Relaxed point defects in W3O8Zn3 (P63mc)

Each is one defect in a periodic cell, named by the atoms that it adds and removes. Nearby atoms may have rearranged, and its site needn't be the most stable one. Unless it was free, the lattice is the bulk crystal's, which may come from another functional.

One interstitial W atom (O96W37Zn36, charge +1, atomic moments summing to 0.8 μB), loosely relaxed in r2SCAN:
169
Lattice="8.6333 4.9844 0 0 9.9688 0 0 0 25.4891" pbc="T T T"
Zn 0.052 3.234 0.364
Zn 2.929 8.216 0.36
Zn 5.807 13.202 0.364
O 1.5 2.394 1.412
O 0.063 4.897 1.443
O 5.815 4.899 1.445
O 1.494 7.374 1.438
O 4.379 7.383 1.411
O 7.249 7.378 1.442
O 2.941 9.88 1.443
O 4.368 12.362 1.44
O 7.26 12.364 1.406
O 2.938 4.894 1.511
O 0.061 9.879 1.508
O 5.815 9.877 1.509
W 2.927 3.026 2.621
W 1.317 5.827 2.631
W 4.548 5.834 2.623
W 7.072 5.827 2.63
W 0.055 8.01 2.619
W 5.81 8.01 2.621
W 1.674 10.812 2.621
W 4.195 10.812 2.628
W 7.427 10.815 2.621
O 5.812 11.426 3.749
O 0.06 1.454 3.773
O 1.587 4.112 3.764
O 4.268 4.122 3.769
O 2.935 6.446 3.763
O 1.407 9.099 3.765
O 4.475 9.102 3.777
O 7.155 9.098 3.768
O 7.35 14.087 3.754
O 0.048 6.561 4.061
O 5.808 6.56 4.064
O 2.931 11.542 4.063
Zn 5.815 13.192 4.614
Zn 0.058 3.225 4.662
Zn 2.938 8.207 4.665
Zn 2.962 4.864 5.369
Zn 5.811 9.786 5.367
Zn 0.11 9.896 5.359
O 1.5 5.697 6.449
O 0.107 8.166 6.411
O 7.299 10.662 6.415
O 2.954 3.16 6.475
O 4.43 5.731 6.477
O 7.275 5.681 6.525
O 5.858 8.135 6.534
O 1.574 10.665 6.504
O 4.43 10.68 6.539
O 0.068 3.172 6.622
O 2.994 8.181 6.627
O 5.839 13.172 6.566
W 7.475 12.22 7.571
W 1.692 2.24 7.725
W 0.072 5.029 7.669
W 5.802 5.06 7.665
W 1.368 7.263 7.665
W 2.994 10.037 7.744
W 4.207 12.262 7.685
W 7.127 7.228 7.762
W 4.58 7.266 7.763
O 1.442 4.003 8.708
O 4.422 4.024 8.737
O 2.937 6.577 8.727
O 1.575 8.961 8.729
O 7.334 8.998 8.742
O 0.091 1.539 8.8
O 4.402 9.001 8.819
O 7.194 13.868 8.82
O 5.931 11.701 8.857
O 0.073 6.523 9.147
O 5.833 6.426 9.229
O 2.986 11.533 9.179
Zn 2.892 4.849 9.707
Zn 0.155 9.803 9.778
Zn 5.897 9.885 9.76
W 7.014 12.615 10.509
Zn 5.813 5.205 10.95
Zn 0.913 6.111 10.953
Zn 4.549 2.942 11.38
Zn 2.728 4.705 12.205
Zn 5.992 10.874 12.286
Zn 7.929 14.384 12.306
Zn 8.382 11.834 12.926
Zn 2.825 1.917 12.96
Zn 5.623 6.673 12.99
O 1.291 2.642 13.98
O 1.284 7.608 13.998
O 4.177 7.605 13.967
O 7.055 7.619 13.988
O 2.74 10.124 13.955
O 8.489 10.119 14.027
O 2.773 5.077 14.144
O 5.634 5.059 14.146
O 8.437 5.063 14.129
O 5.647 10.177 14.139
O 4.239 2.607 14.181
O 7.088 12.575 14.252
W 1.124 4.18 15.219
W 2.744 6.985 15.185
W 8.487 6.977 15.194
W 1.482 9.176 15.184
W 4.002 9.185 15.17
W 7.229 9.173 15.216
W 4.358 4.179 15.352
W 6.888 4.191 15.381
W 5.629 11.956 15.398
O 1.224 0.919 16.29
O 1.401 5.898 16.318
O 5.604 8.528 16.3
O 2.708 3.556 16.408
O 4.069 5.926 16.381
O 7.169 5.933 16.396
O 4.249 10.831 16.398
O 8.555 13.55 16.435
O 6.979 10.821 16.457
O 8.488 8.416 16.633
O 2.758 8.453 16.601
O 5.606 3.477 16.816
Zn 2.706 1.763 17.293
Zn 5.614 6.806 17.288
Zn 8.547 11.742 17.289
Zn 2.771 5.07 18.061
Zn 8.544 5.061 18.067
Zn 5.657 10.043 18.065
O 1.312 4.205 19.103
O 4.251 4.215 19.111
O 7.072 4.208 19.112
O 2.791 6.766 19.101
O 8.554 6.757 19.104
O 1.393 9.2 19.1
O 4.199 9.186 19.11
O 7.134 9.182 19.1
O 5.664 11.744 19.111
O 2.782 1.741 19.232
O 5.663 6.724 19.229
O 8.539 11.707 19.23
W 4.387 2.66 20.336
W 5.666 4.873 20.337
W 1.509 7.641 20.329
W 7.269 7.638 20.335
W 2.795 9.863 20.336
W 8.543 9.855 20.331
W 1.189 2.658 20.354
W 4.074 7.639 20.354
W 6.943 12.628 20.351
O 1.401 0.93 21.385
O 2.789 3.34 21.386
O 1.31 5.913 21.381
O 4.278 5.915 21.387
O 7.064 5.912 21.396
O 5.674 8.32 21.389
O 4.186 10.899 21.399
O 7.155 10.896 21.375
O 8.549 13.309 21.375
O 5.647 3.409 21.825
O 2.769 8.392 21.82
O 8.524 8.394 21.825
Zn 8.554 5.047 22.405
Zn 2.794 5.052 22.407
Zn 5.679 10.034 22.407
Zn 2.383 8.577 23.648
Zn 5.261 3.586 23.654
Zn 8.142 8.56 23.654
Zn 3.057 4.873 24.948
Zn 0.184 9.859 24.947
Zn 5.937 9.859 24.947

One interstitial O atom (O97W36Zn36, charge +2), loosely relaxed in r2SCAN:
169
Lattice="8.6333 4.9844 0 0 9.9688 0 0 0 25.4891" pbc="T T T"
Zn 0.062 3.286 0.338
Zn 2.943 8.269 0.349
Zn 5.819 13.253 0.35
O 1.514 2.448 1.349
O 0.073 4.953 1.393
O 5.828 4.954 1.394
O 1.499 7.427 1.392
O 4.395 7.426 1.35
O 7.255 7.428 1.394
O 2.946 9.943 1.385
O 5.821 9.93 1.449
O 4.372 12.413 1.387
O 7.276 12.417 1.351
O 2.943 4.945 1.456
O 0.064 9.93 1.456
W 2.937 3.08 2.571
W 1.323 5.881 2.582
W 4.556 5.881 2.574
W 7.079 5.881 2.582
W 0.062 8.065 2.575
W 5.813 8.064 2.57
W 1.678 10.868 2.57
W 4.2 10.866 2.576
W 7.435 10.871 2.569
O 0.064 1.515 3.704
O 1.596 4.17 3.704
O 4.287 4.17 3.693
O 2.941 6.49 3.711
O 1.41 9.154 3.69
O 4.473 9.151 3.69
O 7.156 9.16 3.708
O 5.821 11.485 3.691
O 7.36 14.144 3.712
O 0.056 6.612 4.011
O 5.812 6.612 4.01
O 2.938 11.595 4.004
Zn 0.063 3.286 4.576
Zn 2.94 8.273 4.571
Zn 5.816 13.253 4.571
Zn 2.925 4.955 5.336
Zn 0.046 9.943 5.336
Zn 5.86 9.908 5.315
O 2.973 3.23 6.318
O 1.566 10.762 6.313
O 1.415 5.774 6.423
O 4.399 5.812 6.394
O 7.218 5.849 6.43
O 0.042 8.235 6.393
O 5.798 8.213 6.399
O 4.383 10.759 6.357
O 7.293 10.806 6.402
O 0.06 3.285 6.526
O 2.927 8.234 6.516
O 5.84 13.282 6.516
W 1.683 2.346 7.564
W 5.799 5.149 7.623
W 1.315 7.347 7.621
W 4.517 7.341 7.637
W 2.952 10.105 7.558
W 4.233 12.322 7.56
W 7.412 12.352 7.636
W 0.031 5.091 7.655
W 7.111 7.396 7.652
O 0.142 1.558 8.539
O 1.594 4.082 8.539
O 6.802 9.371 8.541
O 4.432 4.109 8.62
O 1.535 9.057 8.616
O 2.929 6.664 8.657
O 4.255 9.077 8.673
O 5.773 11.711 8.672
O 7.201 14.062 8.658
O 2.951 11.584 9.029
O 0.083 6.565 9.118
O 5.866 6.607 9.118
O 7.916 8.704 9.173
Zn 2.956 4.945 9.683
Zn 0.072 9.913 9.68
Zn 5.439 10.15 9.881
Zn 0.555 6.334 10.935
Zn 6.317 6.329 10.934
Zn 2.878 11.58 10.884
Zn 2.687 5.083 12.196
Zn 8.459 5.097 12.198
Zn 5.523 10.1 12.291
Zn 2.8 1.711 13.142
Zn 5.699 6.688 13.108
Zn 8.573 11.669 13.11
O 4.268 2.536 14.147
O 1.353 2.551 14.142
O 4.251 7.531 14.128
O 7.12 12.504 14.127
O 2.809 5.025 14.207
O 5.686 5.016 14.151
O 8.568 5.035 14.208
O 1.385 7.534 14.151
O 7.131 7.537 14.169
O 2.824 10 14.153
O 5.69 10.016 14.247
O 8.556 10.008 14.172
W 1.194 4.095 15.348
W 4.432 4.089 15.339
W 6.954 4.09 15.33
W 2.819 6.893 15.33
W 8.568 6.899 15.348
W 1.556 9.082 15.34
W 4.081 9.076 15.351
W 7.31 9.079 15.365
W 5.696 11.881 15.351
O 1.282 0.82 16.465
O 2.816 3.476 16.464
O 1.479 5.807 16.469
O 4.158 5.801 16.459
O 7.229 5.796 16.468
O 5.691 8.465 16.492
O 4.346 10.791 16.47
O 7.031 10.789 16.492
O 8.571 13.447 16.46
O 5.699 3.372 16.775
O 2.814 8.343 16.772
O 8.576 8.349 16.792
Zn 2.815 1.704 17.347
Zn 5.691 6.68 17.338
Zn 8.576 11.679 17.339
Zn 2.821 5.034 18.08
Zn 8.57 5.023 18.079
Zn 5.713 10.003 18.119
O 4.292 4.176 19.139
O 1.418 9.171 19.139
O 1.355 4.188 19.163
O 7.112 4.183 19.169
O 2.823 6.724 19.167
O 8.574 6.721 19.164
O 4.233 9.162 19.16
O 5.706 11.71 19.161
O 2.806 1.718 19.293
O 5.699 6.695 19.286
O 7.177 9.163 19.251
O 8.575 11.674 19.287
W 1.225 2.629 20.391
W 4.423 2.629 20.374
W 5.679 4.836 20.366
W 7.281 7.543 20.401
W 1.542 7.639 20.365
W 4.096 7.616 20.397
W 2.823 9.83 20.376
W 8.631 9.88 20.403
W 6.977 12.602 20.397
O 1.426 0.913 21.413
O 2.812 3.315 21.409
O 1.349 5.872 21.436
O 4.317 5.881 21.425
O 7.113 5.886 21.437
O 5.702 8.288 21.416
O 4.215 10.872 21.429
O 7.198 10.878 21.419
O 8.589 13.28 21.425
O 8.468 8.415 21.85
O 5.675 3.382 21.854
O 2.798 8.369 21.855
Zn 5.694 10.014 22.443
Zn 2.85 5.02 22.486
Zn 8.599 5.011 22.485
Zn 5.205 3.637 23.669
Zn 2.326 8.63 23.669
Zn 7.99 8.682 23.679
Zn 3.073 4.876 24.964
Zn 0.187 9.866 24.964
Zn 5.945 9.863 24.956

One interstitial O atom (O97W36Zn36, charge -2), loosely relaxed in r2SCAN:
169
Lattice="8.6333 4.9844 0 0 9.9688 0 0 0 25.4891" pbc="T T T"
Zn 0.102 3.348 0.315
Zn 2.983 8.333 0.317
Zn 5.86 13.319 0.319
O 1.564 2.504 1.313
O 4.442 7.495 1.326
O 7.324 12.472 1.312
O 0.113 5.019 1.367
O 2.98 5.005 1.441
O 5.869 5.025 1.367
O 1.54 7.487 1.371
O 7.293 7.493 1.376
O 0.103 9.99 1.441
O 2.99 10.008 1.365
O 5.859 9.99 1.444
O 4.415 12.474 1.371
W 1.717 10.932 2.549
W 2.973 3.141 2.553
W 1.364 5.939 2.566
W 4.596 5.947 2.551
W 7.122 5.943 2.567
W 0.099 8.126 2.553
W 5.855 8.131 2.562
W 4.241 10.925 2.567
W 7.475 10.93 2.551
O 0.108 1.589 3.669
O 1.625 4.222 3.661
O 4.326 4.232 3.671
O 2.984 6.567 3.668
O 1.455 9.216 3.672
O 4.505 9.21 3.66
O 7.21 9.217 3.685
O 5.864 11.557 3.655
O 7.388 14.195 3.653
O 0.093 6.674 3.99
O 5.848 6.672 3.993
O 2.968 11.659 3.99
Zn 0.112 3.348 4.613
Zn 2.987 8.329 4.588
Zn 5.863 13.315 4.564
Zn 3.047 5.013 5.373
Zn 0.178 10.006 5.371
Zn 5.94 9.974 5.402
O 0.2 8.286 6.329
O 4.443 10.859 6.315
O 3.023 3.313 6.362
O 1.578 5.856 6.367
O 4.531 5.858 6.358
O 7.334 5.864 6.36
O 5.942 8.269 6.386
O 7.43 10.834 6.36
O 1.639 10.866 6.37
O 0.164 3.353 6.534
O 3.063 8.323 6.494
O 5.925 13.325 6.468
W 1.769 2.432 7.634
W 0.191 5.205 7.633
W 5.928 5.184 7.591
W 1.464 7.41 7.596
W 4.644 7.386 7.621
W 7.209 7.38 7.634
W 3.061 10.192 7.578
W 4.321 12.405 7.574
W 7.546 12.414 7.568
O 5.939 11.741 8.541
O 4.524 4.158 8.626
O 3.051 6.706 8.639
O 1.666 9.142 8.599
O 4.439 9.13 8.577
O 7.421 9.132 8.641
O 7.335 14.122 8.611
O 0.175 1.713 8.668
O 1.58 4.165 8.658
O 5.93 6.62 9.108
O 0.169 6.734 9.09
O 3.092 11.647 9.071
Zn 5.956 10.022 9.523
Zn 0.228 9.982 9.729
Zn 3.05 5.018 9.758
Zn 6.22 5.813 10.911
Zn 0.107 7.495 10.899
Zn 3.564 11.419 10.974
O 5.277 10.577 11.175
Zn 8.239 4.838 12.156
Zn 2.933 5.019 12.228
Zn 5.397 9.006 12.15
Zn 2.669 1.679 13.039
Zn 5.619 6.779 12.995
Zn 8.462 11.606 13.051
O 1.275 2.497 14.149
O 4.137 2.491 14.198
O 5.583 5.018 14.172
O 8.472 4.979 14.208
O 1.313 7.46 14.164
O 7.036 7.459 14.222
O 2.753 9.955 14.168
O 8.464 9.958 14.157
O 7.034 12.454 14.155
O 2.738 4.992 14.254
O 4.192 7.437 14.279
O 5.599 9.937 14.37
W 6.858 4.057 15.332
W 1.468 9.029 15.344
W 1.11 4.049 15.351
W 4.349 4.059 15.359
W 2.708 6.851 15.39
W 8.498 6.852 15.355
W 3.982 9.038 15.398
W 7.219 9.034 15.382
W 5.601 11.839 15.351
O 1.197 0.768 16.495
O 2.722 3.438 16.504
O 1.374 5.744 16.514
O 4.056 5.747 16.544
O 7.161 5.75 16.506
O 4.273 10.746 16.534
O 6.953 10.749 16.51
O 8.476 13.41 16.486
O 5.616 8.424 16.557
O 5.617 3.329 16.785
O 2.684 8.311 16.818
O 8.511 8.301 16.801
Zn 5.618 6.632 17.349
Zn 2.729 1.667 17.351
Zn 8.483 11.645 17.351
Zn 2.757 4.977 18.081
Zn 8.509 4.979 18.067
Zn 5.634 9.967 18.085
O 1.308 4.124 19.194
O 4.233 4.127 19.18
O 7.062 4.124 19.192
O 2.77 6.667 19.195
O 8.53 6.665 19.195
O 1.348 9.117 19.181
O 4.179 9.109 19.192
O 7.111 9.116 19.179
O 5.653 11.652 19.195
O 2.765 1.655 19.314
O 5.644 6.637 19.316
O 8.521 11.625 19.313
W 1.173 2.574 20.424
W 4.372 2.581 20.4
W 5.644 4.784 20.397
W 1.492 7.567 20.399
W 4.047 7.56 20.422
W 7.25 7.567 20.398
W 2.764 9.77 20.396
W 8.522 9.77 20.396
W 6.928 12.545 20.425
O 1.387 0.849 21.463
O 2.775 3.255 21.462
O 1.276 5.837 21.462
O 4.265 5.832 21.461
O 7.032 5.837 21.463
O 5.651 8.24 21.461
O 4.154 10.819 21.463
O 7.143 10.816 21.462
O 8.529 13.223 21.465
O 5.624 3.327 21.891
O 2.746 8.311 21.889
O 8.502 8.311 21.889
Zn 2.758 4.985 22.444
Zn 8.513 4.985 22.446
Zn 5.635 9.969 22.446
Zn 5.148 3.731 23.663
Zn 2.263 8.703 23.661
Zn 8.018 8.71 23.659
Zn 3.059 4.889 24.936
Zn 0.184 9.871 24.937
Zn 5.939 9.87 24.94

One interstitial O atom (O97W36Zn36, charge +1, atomic moments summing to 1 μB), loosely relaxed in r2SCAN:
169
Lattice="8.6333 4.9844 0 0 9.9688 0 0 0 25.4891" pbc="T T T"
Zn 0.062 3.287 0.349
Zn 2.938 8.271 0.349
Zn 5.817 13.256 0.349
O 1.515 2.448 1.352
O 0.067 4.957 1.396
O 5.825 4.958 1.393
O 1.492 7.427 1.392
O 4.391 7.43 1.353
O 7.249 7.43 1.397
O 2.944 9.945 1.387
O 4.369 12.413 1.388
O 7.272 12.418 1.352
O 2.939 4.948 1.459
O 0.06 9.932 1.459
O 5.82 9.93 1.457
W 2.935 3.082 2.575
W 1.32 5.882 2.587
W 4.553 5.883 2.576
W 7.075 5.883 2.587
W 0.057 8.067 2.578
W 5.809 8.065 2.576
W 1.675 10.869 2.574
W 4.199 10.866 2.581
W 7.432 10.873 2.576
O 0.061 1.519 3.703
O 1.591 4.169 3.702
O 4.286 4.171 3.694
O 2.938 6.493 3.712
O 1.407 9.154 3.694
O 4.468 9.153 3.694
O 7.154 9.161 3.712
O 5.818 11.49 3.695
O 7.355 14.145 3.713
O 0.054 6.616 4.015
O 5.807 6.612 4.015
O 2.935 11.596 4.007
Zn 0.061 3.288 4.59
Zn 2.939 8.274 4.585
Zn 5.814 13.255 4.585
Zn 2.926 4.956 5.346
Zn 0.046 9.94 5.347
Zn 5.861 9.907 5.337
O 2.967 3.229 6.317
O 1.564 10.764 6.315
O 1.415 5.776 6.413
O 4.395 5.812 6.406
O 7.214 5.848 6.415
O 0.04 8.236 6.406
O 5.788 8.208 6.4
O 4.381 10.759 6.367
O 7.295 10.817 6.403
O 0.047 3.291 6.532
O 2.922 8.239 6.522
O 5.833 13.284 6.521
W 1.675 2.351 7.568
W 5.808 5.154 7.626
W 1.317 7.339 7.624
W 4.513 7.347 7.642
W 2.945 10.11 7.569
W 4.224 12.328 7.567
W 7.4 12.353 7.64
W 0.039 5.099 7.652
W 7.105 7.379 7.651
O 6.793 9.374 8.52
O 0.135 1.551 8.552
O 1.595 4.088 8.552
O 4.43 4.104 8.628
O 1.537 9.058 8.627
O 2.923 6.665 8.667
O 4.25 9.078 8.687
O 5.77 11.714 8.684
O 7.197 14.066 8.668
O 2.948 11.588 9.032
O 0.066 6.58 9.122
O 5.84 6.612 9.126
O 7.907 8.709 9.164
Zn 2.961 4.945 9.682
Zn 0.075 9.907 9.682
Zn 5.447 10.145 9.874
Zn 0.554 6.333 10.927
Zn 6.312 6.323 10.928
Zn 2.923 11.612 10.88
Zn 2.695 5.076 12.191
Zn 8.459 5.098 12.194
Zn 5.538 10.097 12.277
Zn 2.803 1.712 13.137
Zn 5.701 6.686 13.104
Zn 8.576 11.669 13.105
O 4.273 2.539 14.14
O 1.355 2.55 14.137
O 5.689 5.014 14.146
O 1.388 7.534 14.145
O 4.249 7.53 14.116
O 2.823 9.999 14.142
O 7.121 12.509 14.116
O 2.812 5.027 14.204
O 8.571 5.034 14.206
O 7.136 7.537 14.16
O 5.692 10.015 14.236
O 8.56 10.005 14.161
W 1.198 4.097 15.343
W 4.432 4.092 15.337
W 6.96 4.092 15.328
W 2.822 6.894 15.327
W 8.57 6.896 15.344
W 1.558 9.082 15.336
W 4.081 9.074 15.342
W 5.7 11.88 15.342
W 7.311 9.08 15.358
O 1.285 0.82 16.458
O 2.818 3.473 16.457
O 1.479 5.808 16.463
O 4.162 5.803 16.454
O 7.229 5.797 16.464
O 5.691 8.459 16.475
O 4.347 10.791 16.459
O 7.037 10.792 16.476
O 8.575 13.443 16.454
O 5.701 3.37 16.768
O 2.818 8.345 16.768
O 8.578 8.349 16.783
Zn 2.815 1.702 17.35
Zn 5.692 6.682 17.348
Zn 8.576 11.676 17.348
Zn 2.819 5.031 18.098
Zn 8.571 5.023 18.098
Zn 5.702 10.009 18.116
O 4.294 4.176 19.141
O 1.421 9.166 19.142
O 1.357 4.177 19.162
O 7.112 4.173 19.164
O 2.831 6.726 19.163
O 8.585 6.724 19.161
O 4.235 9.16 19.161
O 7.175 9.163 19.186
O 5.708 11.709 19.161
O 2.817 1.709 19.289
O 5.708 6.69 19.288
O 8.583 11.667 19.288
W 1.232 2.624 20.399
W 4.428 2.63 20.376
W 5.688 4.835 20.372
W 1.546 7.627 20.37
W 4.106 7.611 20.398
W 7.297 7.589 20.386
W 2.826 9.825 20.378
W 8.598 9.844 20.389
W 6.985 12.592 20.398
O 1.432 0.901 21.424
O 2.825 3.311 21.421
O 1.342 5.872 21.426
O 4.315 5.881 21.43
O 7.106 5.89 21.425
O 5.712 8.293 21.421
O 4.218 10.87 21.432
O 7.196 10.862 21.424
O 8.587 13.276 21.429
O 5.684 3.379 21.86
O 2.804 8.362 21.861
O 8.525 8.382 21.863
Zn 2.828 5.023 22.468
Zn 8.579 5.019 22.467
Zn 5.693 10.012 22.452
Zn 5.196 3.65 23.665
Zn 2.313 8.632 23.665
Zn 8.039 8.653 23.676
Zn 3.063 4.879 24.955
Zn 0.185 9.873 24.956
Zn 5.939 9.864 24.951

One interstitial O atom (O97W36Zn36, charge -1, atomic moments summing to 0.6 μB), loosely relaxed in r2SCAN:
169
Lattice="8.6333 4.9844 0 0 9.9688 0 0 0 25.4891" pbc="T T T"
Zn 0.112 3.367 0.321
Zn 2.992 8.353 0.323
Zn 5.868 13.336 0.324
O 1.57 2.52 1.324
O 4.45 7.509 1.328
O 7.328 12.489 1.324
O 0.122 5.034 1.375
O 2.988 5.019 1.445
O 5.877 5.037 1.374
O 1.549 7.504 1.378
O 7.303 7.508 1.382
O 0.11 10.004 1.446
O 2.997 10.021 1.374
O 5.866 10.004 1.449
O 4.424 12.489 1.379
W 2.981 3.156 2.559
W 1.373 5.955 2.571
W 4.603 5.962 2.554
W 7.129 5.959 2.571
W 0.107 8.14 2.559
W 5.863 8.144 2.564
W 1.724 10.946 2.555
W 4.248 10.94 2.573
W 7.483 10.945 2.556
O 0.115 1.599 3.68
O 1.638 4.24 3.672
O 4.331 4.249 3.679
O 2.993 6.58 3.677
O 1.46 9.231 3.682
O 4.516 9.225 3.672
O 7.215 9.232 3.689
O 5.872 11.567 3.67
O 7.399 14.212 3.666
O 0.102 6.688 3.996
O 5.855 6.686 3.997
O 2.975 11.673 3.997
Zn 0.119 3.366 4.602
Zn 2.994 8.345 4.588
Zn 5.87 13.336 4.562
Zn 3.039 5.021 5.355
Zn 0.171 10.013 5.351
Zn 5.93 9.996 5.371
O 0.192 8.303 6.346
O 4.435 10.863 6.332
O 3.016 3.325 6.371
O 1.576 5.87 6.375
O 4.518 5.868 6.365
O 7.324 5.869 6.362
O 5.924 8.29 6.377
O 7.419 10.845 6.361
O 1.623 10.873 6.384
O 0.162 3.366 6.528
O 3.048 8.334 6.504
O 5.912 13.337 6.475
W 1.76 2.446 7.637
W 0.183 5.214 7.626
W 5.915 5.195 7.595
W 1.453 7.421 7.606
W 4.634 7.402 7.617
W 7.197 7.399 7.609
W 3.044 10.204 7.587
W 4.31 12.413 7.578
W 7.531 12.418 7.564
O 4.519 4.167 8.632
O 4.419 9.135 8.589
O 7.417 9.139 8.637
O 1.648 9.152 8.634
O 5.93 11.75 8.556
O 7.317 14.128 8.62
O 0.156 1.74 8.668
O 1.566 4.175 8.664
O 3.043 6.721 8.652
O 0.151 6.732 9.087
O 5.937 6.656 9.101
O 3.082 11.657 9.082
Zn 5.943 10.016 9.503
Zn 3.049 5.018 9.736
Zn 0.176 9.999 9.679
Zn 6.397 6.219 10.915
Zn 0.001 7.382 10.889
Zn 3.541 11.357 10.963
O 5.283 10.538 11.181
Zn 8.343 4.882 12.167
Zn 2.926 4.959 12.218
Zn 5.504 9.17 12.396
Zn 2.658 1.65 13.036
Zn 5.625 6.693 13.063
Zn 8.463 11.597 13.075
O 1.276 2.476 14.148
O 5.586 4.975 14.143
O 4.141 2.467 14.184
O 2.737 4.965 14.245
O 8.478 4.961 14.208
O 1.306 7.445 14.158
O 4.168 7.449 14.196
O 7.044 7.455 14.22
O 2.743 9.939 14.178
O 8.467 9.934 14.152
O 7.026 12.43 14.153
O 5.606 9.9 14.328
W 1.115 4.029 15.349
W 4.345 4.031 15.349
W 6.857 4.032 15.33
W 1.465 9.005 15.343
W 5.596 11.814 15.347
W 2.717 6.824 15.367
W 8.502 6.832 15.359
W 3.984 9.009 15.392
W 7.229 9.017 15.394
O 1.197 0.745 16.488
O 2.729 3.418 16.491
O 1.379 5.733 16.489
O 4.067 5.733 16.501
O 7.151 5.729 16.483
O 5.613 8.392 16.528
O 4.267 10.72 16.512
O 6.953 10.73 16.499
O 8.473 13.385 16.468
O 5.613 3.304 16.777
O 2.694 8.275 16.803
O 8.518 8.283 16.804
Zn 2.728 1.648 17.358
Zn 5.616 6.606 17.359
Zn 8.488 11.626 17.358
Zn 2.755 4.966 18.104
Zn 8.508 4.968 18.096
Zn 5.63 9.955 18.111
O 1.299 4.111 19.183
O 4.231 4.115 19.168
O 7.054 4.11 19.18
O 2.766 6.657 19.185
O 8.523 6.657 19.186
O 1.348 9.101 19.17
O 4.171 9.094 19.179
O 7.108 9.101 19.169
O 5.647 11.645 19.185
O 2.76 1.643 19.307
O 5.639 6.624 19.308
O 8.516 11.613 19.306
W 1.168 2.563 20.419
W 4.366 2.57 20.396
W 5.64 4.773 20.392
W 4.043 7.548 20.417
W 1.487 7.553 20.395
W 7.243 7.554 20.395
W 2.76 9.759 20.39
W 8.517 9.758 20.391
W 6.924 12.534 20.419
O 4.258 5.819 21.449
O 1.38 0.836 21.451
O 2.769 3.248 21.452
O 1.274 5.823 21.452
O 7.029 5.823 21.453
O 5.645 8.233 21.45
O 4.152 10.806 21.451
O 7.136 10.804 21.451
O 8.524 13.217 21.453
O 5.619 3.315 21.885
O 2.741 8.3 21.883
O 8.496 8.3 21.883
Zn 2.756 4.976 22.451
Zn 8.511 4.977 22.452
Zn 5.633 9.961 22.452
Zn 5.161 3.725 23.663
Zn 2.285 8.707 23.662
Zn 8.033 8.711 23.661
Zn 3.062 4.887 24.94
Zn 0.184 9.874 24.941
Zn 5.941 9.87 24.944
